Relaxed structures from a DFT study of these cases:
- interstitial S in CuAl2 (I4/mcm)
- S on Cu's site in CuAl2 (I4/mcm)
- off-center S on Al's site in CuAl2 (I4/mcm)

They can include metastable forms and reference structures, such as a clean host or a free molecule. Learned potentials proposed many of the starting structures, and made any amorphous part.

A periodic cell (Al128Cu64S), relaxed in r2SCAN:
193
Lattice="-12.0028 0 -9.6007 0 12.0028 -9.6007 12.0028 0 -9.6007" pbc="T T T"
Al 1.328 10.33 -26.312
Al -2.138 11.14 -26.314
Al 0.953 8.049 -23.98
Al -0.953 9.955 -23.98
Al -3.968 11.049 -23.988
Al 2.085 11.088 -23.871
Cu 0.005 5.993 -22.783
Cu -3.009 9.008 -22.783
Cu 3.009 8.997 -22.783
Al 0.953 3.958 -21.594
Al -2.043 5.041 -21.589
Al -3.961 6.96 -21.589
Al 2.039 6.963 -21.593
Al -0.953 8.049 -21.587
Al 5.044 8.049 -21.594
Al -5.044 9.955 -21.594
Al 0.953 9.955 -21.587
Al -2.039 11.041 -21.593
Al 3.961 11.045 -21.589
Cu -0.002 6.005 -20.391
Cu -2.997 9 -20.391
Cu 2.997 9.004 -20.391
Cu 0.002 11.999 -20.391
Al -9.865 11.14 -19.289
Al 0.97 2.087 -19.228
Al -0.96 3.969 -19.199
Al -3.955 5.047 -19.2
Al 2.038 5.049 -19.203
Al -2.043 6.959 -19.198
Al 3.953 6.964 -19.203
Al -5.033 8.042 -19.199
Al 0.953 8.049 -19.203
Al 6.915 8.032 -19.228
Al -6.915 9.972 -19.228
Al -0.953 9.955 -19.203
Al 5.033 9.962 -19.199
Al -3.953 11.04 -19.203
Al 2.043 11.045 -19.198
Al 7.995 11.07 -19.196
Cu 0 0.115 -18.001
Cu -3.005 3.018 -17.996
Cu 3.005 3.018 -18.006
Cu -5.984 5.997 -17.996
Cu 0 6.01 -18.001
Cu 5.984 5.997 -18.006
Cu -8.887 9.002 -18.001
Cu -2.992 9.002 -18.001
Cu 2.992 9.002 -18.001
Cu 8.887 9.002 -18.001
Cu 0 11.994 -18.001
Al -4.007 1.007 -16.79
Al 2.068 1.007 -16.807
Al -0.97 2.087 -16.775
Al -5.048 3.954 -16.797
Al 0.96 3.969 -16.804
Al -7.995 4.995 -16.79
Al -2.038 5.049 -16.799
Al 3.955 5.047 -16.803
Al 7.995 6.934 -16.807
Al -3.953 6.964 -16.799
Al 2.043 6.959 -16.804
Al -6.915 8.032 -16.775
Al -0.953 8.049 -16.8
Al 5.033 8.042 -16.804
Al -5.033 9.962 -16.804
Al 0.953 9.955 -16.8
Al 6.915 9.972 -16.775
Al -2.043 11.045 -16.804
Al 3.953 11.04 -16.799
Al -7.995 11.07 -16.807
Al -9.865 6.864 -16.713
Al 10.675 7.674 -16.711
Cu -0.013 0.018 -15.586
Cu -3.008 3.022 -15.59
Cu 3.005 3.013 -15.6
Cu -5.98 5.994 -15.59
Cu 0.002 6.005 -15.612
Cu 5.989 5.998 -15.6
Cu -8.984 8.989 -15.586
Cu -2.997 9.004 -15.612
Cu 2.997 9 -15.612
Cu 8.984 9.015 -15.586
Cu -0.002 11.999 -15.612
Al -2.047 0.968 -14.387
Al 3.981 0.98 -14.404
Al -5.049 2.048 -14.399
Al 6.953 2.049 -14.397
Al 0.959 2.05 -14.392
Al -6.954 3.953 -14.399
Al -0.953 3.958 -14.409
Al 5.05 3.952 -14.397
Al -9.956 5.034 -14.387
Al 2.043 5.041 -14.414
Al 8.022 5.021 -14.404
Al -3.948 5.054 -14.395
Al -8.034 6.955 -14.387
Al -2.039 6.963 -14.409
Al 3.961 6.96 -14.414
Al -5.044 8.049 -14.409
Al 0.953 8.049 -14.415
Al 6.952 8.043 -14.392
Al -6.952 9.961 -14.392
Al -0.953 9.955 -14.415
Al 5.044 9.955 -14.409
Al -3.961 11.045 -14.414
Al 2.039 11.041 -14.409
Al 9.917 6.917 -14.27
Cu -6.001 0.003 -13.201
Cu -0.005 0.009 -13.183
Cu 6.001 0.001 -13.201
Cu -8.999 3.001 -13.201
Cu -3.004 3.001 -13.201
Cu 3.002 3.001 -13.201
Cu 9.001 3.001 -13.201
Cu -6.001 5.998 -13.201
Cu -0.005 5.993 -13.219
Cu 6.001 6 -13.201
Cu -3.009 8.997 -13.219
Cu 3.009 9.008 -13.219
Al 2.085 6.917 -12.132
Al -2.085 11.088 -12.132
Al -3.948 0.947 -12.007
Al 2.043 0.961 -11.988
Al 8.022 0.98 -11.998
Al -6.954 2.048 -12.003
Al -0.953 2.044 -11.993
Al 5.05 2.049 -12.005
Al -5.049 3.953 -12.003
Al 0.959 3.951 -12.01
Al 6.953 3.952 -12.005
Al -2.047 5.034 -12.015
Al 3.981 5.021 -11.998
Al -8.055 5.054 -12.007
Al -3.968 6.955 -12.015
Al -0.953 8.049 -12.023
Al 5.051 8.043 -12.01
Al -5.051 9.961 -12.01
Al 0.953 9.955 -12.023
Al 3.968 11.049 -12.015
Cu -5.98 0.007 -10.812
Cu 5.989 0.004 -10.802
Cu -8.995 3.022 -10.812
Cu -3.008 2.98 -10.812
Cu 3.005 2.988 -10.802
Cu 8.998 3.013 -10.802
Cu -6.022 5.994 -10.812
Cu -0.013 5.983 -10.816
Cu 6.014 5.998 -10.802
Cu -3.019 8.989 -10.816
Cu 3.019 9.015 -10.816
Al -2.138 6.864 -9.689
Al 1.328 7.674 -9.691
Al -1.328 10.33 -9.691
Al -7.995 1.007 -9.612
Al -2.038 0.952 -9.603
Al 3.955 0.954 -9.599
Al 9.935 1.007 -9.595
Al -5.048 2.047 -9.605
Al 0.96 2.033 -9.598
Al 6.951 2.051 -9.601
Al -0.97 3.915 -9.627
Al -6.955 3.954 -9.605
Al 5.051 3.951 -9.601
Al -4.007 4.995 -9.612
Al 2.068 4.994 -9.595
Al 4.008 6.934 -9.595
Cu -5.984 0.005 -8.406
Cu 5.984 0.005 -8.396
Cu -3.005 2.983 -8.406
Cu 3.005 2.983 -8.396
Cu 0 5.886 -8.401
S 0 9.002 -8.401
Al -3.955 0.954 -7.202
Al 2.038 0.952 -7.199
Al -0.96 2.033 -7.203
Al 5.048 2.047 -7.196
Al -6.951 2.051 -7.201
Al 0.97 3.915 -7.174
Al -5.051 3.951 -7.201
Al -2.068 4.994 -7.206
Cu -5.989 0.004 -5.999
Cu 5.98 0.007 -5.99
Cu -3.005 2.988 -5.999
Cu 3.008 2.98 -5.99
Cu 0.013 5.983 -5.985
Al 3.948 0.947 -4.794
Al -2.043 0.961 -4.814
Al 0.953 2.044 -4.808
Al -0.959 3.951 -4.791
Cu 0.005 0.009 -3.619
Al 2.047 0.968 -2.414
Al -0.959 2.05 -2.41
Cu 0.013 0.018 -1.215

A periodic cell (Al128Cu63S), relaxed in r2SCAN:
192
Lattice="-12.0028 0 -9.6007 0 12.0028 -9.6007 12.0028 0 -9.6007" pbc="T T T"
Cu 0.003 11.98 -27.656
Cu 0.002 12.001 -25.216
Al 0.954 8.061 -23.999
Al -0.958 9.971 -24.013
Al 2.041 11.047 -24.012
Al -3.953 11.057 -24.001
Cu -0.002 6.025 -22.806
Cu -3.004 9.014 -22.803
Cu 3.007 9.012 -22.795
Al 1.006 4.036 -21.586
Al 2.044 6.978 -21.599
Al -0.959 8.073 -21.607
Al -5.047 9.965 -21.605
Al 0.962 9.97 -21.6
Al -2.044 11.054 -21.604
Al 3.968 11.055 -21.597
Cu 0 6.052 -20.402
Cu -3.009 9.011 -20.404
Cu 3.009 9.011 -20.399
Al -1.006 4.036 -19.217
Al -3.954 5.059 -19.204
Al 2.058 5.086 -19.18
Al -2.044 6.978 -19.204
Al 3.972 6.975 -19.2
Al -5.049 8.043 -19.203
Al 6.941 8.035 -19.2
Al 0.959 8.073 -19.196
Al -6.96 9.949 -19.196
Al -0.962 9.97 -19.203
Al 5.047 9.965 -19.198
Al 8.038 10.994 -19.205
Al -3.968 11.055 -19.206
Al 2.044 11.054 -19.199
Al 0.983 2.298 -19.055
Al -9.894 10.949 -19.134
Cu -3.009 3.025 -17.997
Cu 3.05 3.028 -17.978
Cu -5.994 5.994 -18.001
Cu 0.002 6.025 -17.997
Cu 5.999 5.997 -18.001
Cu -8.972 8.949 -17.975
Cu -3.007 9.012 -18.008
Cu 3.004 9.014 -18
Cu 8.967 8.967 -17.986
Al 2.046 0.943 -16.821
Al -3.964 0.96 -16.782
Al -0.937 2.049 -16.819
Al -5.051 3.954 -16.796
Al 0.97 3.992 -16.761
Al -2.036 5.054 -16.789
Al 3.961 5.06 -16.784
Al -9.951 6.936 -16.786
Al 8.04 6.946 -16.794
Al -3.958 6.951 -16.811
Al 2.047 6.973 -16.8
Al -6.944 8.035 -16.789
Al 5.043 8.041 -16.8
Al 11.045 8.05 -16.804
Al -0.954 8.061 -16.804
Al -11.051 9.945 -16.808
Al -5.044 9.961 -16.808
Al 0.958 9.971 -16.791
Al 6.948 9.956 -16.788
Al -8.05 11.038 -16.782
Al -2.041 11.047 -16.791
Al 3.953 11.057 -16.802
Al 9.954 11.055 -16.833
Cu -2.989 3.001 -15.604
Cu 3.006 2.993 -15.591
Cu -6.001 5.994 -15.601
Cu 0.006 6.017 -15.593
Cu 6.001 5.998 -15.601
Cu -8.998 8.987 -15.587
Cu -3.005 8.987 -15.616
Cu 3.006 9.007 -15.604
Cu 8.997 9.007 -15.598
Cu -6.001 11.993 -15.601
Cu -0.002 12.001 -15.587
Al 3.959 0.948 -14.394
Al -2.032 0.954 -14.418
Al -5.039 2.045 -14.4
Al 0.962 2.031 -14.409
Al 6.953 2.033 -14.41
Al -0.946 3.95 -14.402
Al -6.952 3.954 -14.407
Al 5.047 3.952 -14.396
Al -3.962 5.033 -14.401
Al 2.052 5.043 -14.387
Al -9.967 5.054 -14.413
Al 8.042 5.06 -14.418
Al -2.052 6.936 -14.417
Al 3.962 6.946 -14.408
Al -8.045 6.951 -14.392
Al 9.956 6.973 -14.403
Al -5.059 8.035 -14.413
Al 0.958 8.05 -14.399
Al 6.96 8.041 -14.403
Al -0.952 9.945 -14.394
Al -6.959 9.961 -14.394
Al 5.055 9.956 -14.414
Al -3.953 11.038 -14.42
Al 2.049 11.055 -14.369
Cu -6.002 0.002 -13.201
Cu 0.003 0 -13.204
Cu 6.014 0.001 -13.198
Cu -8.994 3.025 -13.206
Cu -2.996 2.993 -13.204
Cu 3 2.997 -13.195
Cu 8.953 3.028 -13.225
Cu -6.008 5.994 -13.201
Cu -0.001 5.986 -13.202
Cu 6.004 5.997 -13.202
Cu -3.031 8.949 -13.228
Cu 3.036 8.967 -13.216
Cu -0.003 11.98 -13.147
Al -9.812 0.957 -12.081
Al 11.019 2.298 -12.148
Al 0.98 9.855 -12.06
Al -2.109 10.949 -12.069
Al -3.964 0.955 -11.999
Al 2.046 0.952 -11.999
Al 8.084 0.951 -11.997
Al -0.955 2.04 -12.005
Al 5.042 2.036 -11.999
Al -6.947 2.057 -11.999
Al -5.038 3.958 -12.002
Al 0.955 3.952 -11.998
Al 6.94 3.958 -12
Al -2.039 5.034 -12.005
Al 3.961 5.04 -11.999
Al -8.048 5.059 -11.998
Al 9.944 5.086 -12.022
Al -3.965 6.93 -12.009
Al 2.044 6.947 -12.001
Al 8.031 6.975 -12.003
Al -6.954 8.043 -12
Al -0.986 8.029 -12.015
Al 5.061 8.035 -12.003
Al -5.043 9.949 -12.006
Al 3.965 10.994 -11.998
Cu -6.028 0.001 -10.801
Cu 0 0.003 -10.801
Cu 6.028 0.001 -10.801
Cu -8.997 3.013 -10.793
Cu -2.999 2.996 -10.804
Cu 2.999 2.996 -10.797
Cu 8.997 3.013 -10.809
Cu -6.003 5.997 -10.801
Cu 0 6.009 -10.801
Cu 6.003 5.997 -10.8
Cu -3.009 8.975 -10.803
Cu 3.009 8.975 -10.798
Al -8.084 0.951 -9.604
Al -2.046 0.952 -9.602
Al 3.964 0.955 -9.602
Al -5.042 2.036 -9.603
Al 0.955 2.04 -9.597
Al 6.947 2.057 -9.603
Al -6.94 3.958 -9.602
Al -0.955 3.952 -9.604
Al 5.038 3.958 -9.6
Al -3.961 5.04 -9.603
Al 2.039 5.034 -9.597
Al -2.044 6.947 -9.6
Al 3.965 6.93 -9.593
Al 0.986 8.029 -9.587
Al 9.812 0.957 -9.52
Al -0.98 9.855 -9.542
Cu -6.014 0.001 -8.403
Cu -0.003 0 -8.398
Cu 6.002 0.002 -8.4
Cu -3 2.997 -8.407
Cu 2.996 2.993 -8.397
Cu 0.001 5.986 -8.4
Al -3.959 0.948 -7.208
Al 2.032 0.954 -7.184
Al -6.953 2.033 -7.191
Al -0.962 2.031 -7.193
Al 5.039 2.045 -7.202
Al 0.946 3.95 -7.2
Al -5.047 3.952 -7.206
Al -2.052 5.043 -7.215
Al 3.962 5.033 -7.201
Cu 6.001 0.002 -6
Cu -3.006 2.993 -6.011
Cu 2.989 3.001 -5.998
Cu -0.006 6.017 -6.008
Al -2.046 0.943 -4.781
Al 3.964 0.96 -4.82
Al 0.937 2.049 -4.782
Al -0.97 3.992 -4.841
S 0 0.581 -1.2

A periodic cell (Al127Cu64S), relaxed in r2SCAN:
192
Lattice="-12.0028 0 -9.6007 0 12.0028 -9.6007 12.0028 0 -9.6007" pbc="T T T"
Al 0.976 9.978 -26.391
Al -2.039 11.046 -26.396
Al 0.957 8.046 -24.004
Al -0.956 9.959 -24.004
Al -3.953 11.046 -23.995
Al 2.044 11.046 -23.996
Cu -0.004 5.995 -22.803
Cu -3.007 8.998 -22.803
Cu 3.001 8.999 -22.804
Cu -6 11.996 -22.794
Cu 5.992 12.001 -22.799
Al 2.045 6.952 -21.608
Al -0.957 8.045 -21.608
Al -5.055 9.952 -21.602
Al 0.953 9.955 -21.61
Al -8.045 11.03 -21.577
Al -2.05 11.047 -21.608
Al 3.955 11.043 -21.605
Cu 0 6.004 -20.408
Cu -2.998 9.002 -20.408
Cu 3.004 8.997 -20.416
Cu -6.012 11.995 -20.393
Al -10.007 10.998 -19.274
Al 0.944 2.057 -19.182
Al -0.963 3.972 -19.193
Al -3.956 5.046 -19.191
Al 2.042 5.039 -19.21
Al -2.042 6.96 -19.204
Al 3.968 6.958 -19.217
Al -5.03 8.039 -19.193
Al 6.968 8.046 -19.198
Al 0.96 8.052 -19.211
Al -6.945 9.946 -19.182
Al -0.95 9.962 -19.211
Al 5.053 9.952 -19.213
Al -3.963 11.044 -19.21
Al 2.039 11.041 -19.221
Al 8.038 11.044 -19.195
Cu 0.005 0.01 -17.994
Cu -3.001 3.008 -17.994
Cu 3.002 2.996 -17.998
Cu -5.994 6.001 -17.994
Cu 0.003 6.011 -18.008
Cu 6.003 6.004 -17.999
Cu -8.992 9.007 -17.994
Cu -2.991 9.005 -18.008
Cu 3.011 9.007 -18.024
Cu 9.004 9.008 -17.993
Al 2.094 6.923 -16.891
Al -2.079 11.096 -16.891
Al -3.946 0.958 -16.797
Al 2.043 0.952 -16.8
Al -0.958 2.047 -16.793
Al -5.04 3.962 -16.796
Al 0.956 3.951 -16.811
Al -2.045 5.049 -16.796
Al 3.979 5.021 -16.797
Al -8.044 5.056 -16.797
Al -9.958 6.963 -16.795
Al -3.953 6.957 -16.796
Al 8.046 6.962 -16.797
Al -6.955 8.044 -16.793
Al 5.051 8.049 -16.809
Al -0.946 8.056 -16.815
Al -5.051 9.958 -16.811
Al 0.966 9.968 -16.821
Al 6.963 9.955 -16.797
Al -8.05 11.045 -16.8
Al 3.971 11.051 -16.828
Cu 0.001 0.005 -15.596
Cu -3 3.003 -15.593
Cu 3 2.994 -15.599
Cu -5.999 6.002 -15.593
Cu -0.008 5.987 -15.614
Cu 6.006 6.001 -15.602
Cu -8.997 9.003 -15.596
Cu -3.015 8.994 -15.614
Cu 3.015 9.011 -15.624
Cu 9.009 9 -15.597
Al 1.115 7.859 -14.525
Al -1.143 10.117 -14.525
Al 2.163 11.165 -14.536
Al -2.044 0.96 -14.397
Al 3.956 0.956 -14.399
Al -5.045 2.045 -14.396
Al 0.952 2.048 -14.4
Al 6.953 2.047 -14.398
Al -6.957 3.957 -14.396
Al -0.96 3.96 -14.392
Al 5.048 3.952 -14.398
Al -9.959 5.049 -14.394
Al -3.96 5.042 -14.394
Al 2.049 5.027 -14.401
Al 8.04 5.04 -14.398
Al -2.059 6.943 -14.386
Al -8.042 6.958 -14.397
Al 3.952 6.956 -14.412
Al 9.953 6.953 -14.408
Al -5.042 8.042 -14.392
Al 6.945 8.054 -14.403
Al -6.954 9.954 -14.4
Al 5.032 9.972 -14.407
Al -3.975 11.051 -14.401
Cu -0.003 0 -13.203
Cu -9.009 3.002 -13.193
Cu -3.006 2.999 -13.195
Cu 2.999 2.992 -13.198
Cu 9.007 2.992 -13.201
Cu -6.003 5.996 -13.195
Cu 0.006 6.01 -13.199
Cu 5.993 6.007 -13.201
Cu -2.992 9.008 -13.199
Cu 2.987 9.013 -13.187
Cu 0.011 11.99 -13.187
S 0.545 9.547 -12.963
Al -9.975 0.957 -11.977
Al -3.964 0.956 -11.996
Al 2.041 0.954 -12.004
Al 8.002 0.991 -11.991
Al -6.969 2.034 -11.982
Al 5.048 2.047 -12
Al 11.033 2.043 -11.991
Al -0.952 2.055 -12.005
Al -11.053 3.947 -12.001
Al -5.054 3.948 -11.994
Al 0.963 3.965 -11.999
Al 6.958 3.957 -11.999
Al -8.046 5.038 -11.996
Al -2.043 5.045 -11.996
Al 3.992 5.002 -11.991
Al 9.958 5.041 -12.007
Al -3.957 6.959 -11.996
Al 8.042 6.957 -12.007
Al 5.044 8.033 -11.991
Al -6.947 8.05 -12.005
Al -5.037 9.965 -11.999
Al 2.113 6.882 -11.95
Al -1.004 7.998 -11.946
Al -2.121 11.115 -11.95
Cu -0.005 0.004 -10.815
Cu 5.986 0 -10.794
Cu -9.009 2.99 -10.793
Cu -3.003 3.004 -10.798
Cu 3.001 2.986 -10.794
Cu 8.997 3.016 -10.793
Cu -5.999 5.999 -10.798
Cu 0.008 6.024 -10.796
Cu 6.017 5.997 -10.793
Cu -2.978 9.01 -10.796
Cu 3.044 8.958 -10.782
Al -8.07 0.932 -9.578
Al -2.044 0.967 -9.616
Al 3.951 0.951 -9.595
Al 9.942 0.971 -9.578
Al -5.051 2.046 -9.596
Al 6.957 2.047 -9.593
Al 0.95 2.053 -9.612
Al -6.956 3.951 -9.596
Al -0.956 3.967 -9.597
Al 5.048 3.957 -9.593
Al -3.965 5.037 -9.593
Al 2.042 5.038 -9.594
Al -2.056 6.946 -9.561
Al 3.972 6.941 -9.578
Al 0.972 8.057 -9.572
Al -0.945 9.974 -9.572
Cu -6.006 0.001 -8.397
Cu 0.005 0.01 -8.423
Cu 6.004 0.001 -8.397
Cu -2.998 3.002 -8.399
Cu 3.002 3.003 -8.397
Cu 0.006 6.003 -8.393
Al -3.981 0.978 -7.196
Al 2.048 0.971 -7.227
Al -6.955 2.047 -7.203
Al -0.953 2.05 -7.208
Al 5.061 2.061 -7.207
Al -5.044 3.958 -7.203
Al 0.953 3.963 -7.197
Al -2.04 5.045 -7.196
Al -0.94 8.062 -7.211
Cu -6.008 0 -5.998
Cu 0.009 0.014 -6.023
Cu 6.018 0.001 -6.001
Cu -3.001 3.005 -6.001
Cu 3.001 3.017 -6.001
Cu -0.002 6.008 -5.996
Al -2.046 0.952 -4.811
Al 4.031 1.03 -4.802
Al 0.97 2.031 -4.806
Al -0.948 3.944 -4.802
Cu -0.044 0.043 -1.181
